Relaxed crystal structures

La5Sn3 (P63/mcm), relaxed in r2SCAN+rVV10:
{"group": "P6_3/mcm", "cell": {"a": 9.586, "c": 6.879}, "sites": [["La", "4d", "1/3", "2/3", 0], ["La", "6g", 0.261, 0, 0.25], ["Sn", "6g", 0.6161, 0, 0.25]]}

V5Ge3 (P63/mcm), relaxed in r2SCAN+rVV10:
{"group": "P6_3/mcm", "cell": {"a": 7.27, "c": 4.949}, "sites": [["V", "4d", "1/3", "2/3", 0], ["V", "6g", 0.249, 0, 0.25], ["Ge", "6g", 0.6097, 0, 0.25]]}

Nb5Ge3 (P63/mcm), relaxed in r2SCAN+rVV10:
{"group": "P6_3/mcm", "cell": {"a": 7.654, "c": 5.295}, "sites": [["Nb", "4d", "1/3", "2/3", 0], ["Nb", "6g", 0.2492, 0, 0.25], ["Ge", "6g", 0.6084, 0, 0.25]]}

Cu5Ge3 (P63/mcm), relaxed in r2SCAN+rVV10:
{"group": "P6_3/mcm", "cell": {"a": 7.385, "c": 4.692}, "sites": [["Cu", "4d", "1/3", "2/3", 0], ["Cu", "6g", 0.1942, 0, 0.25], ["Ge", "6g", 0.604, 0, 0.25]]}
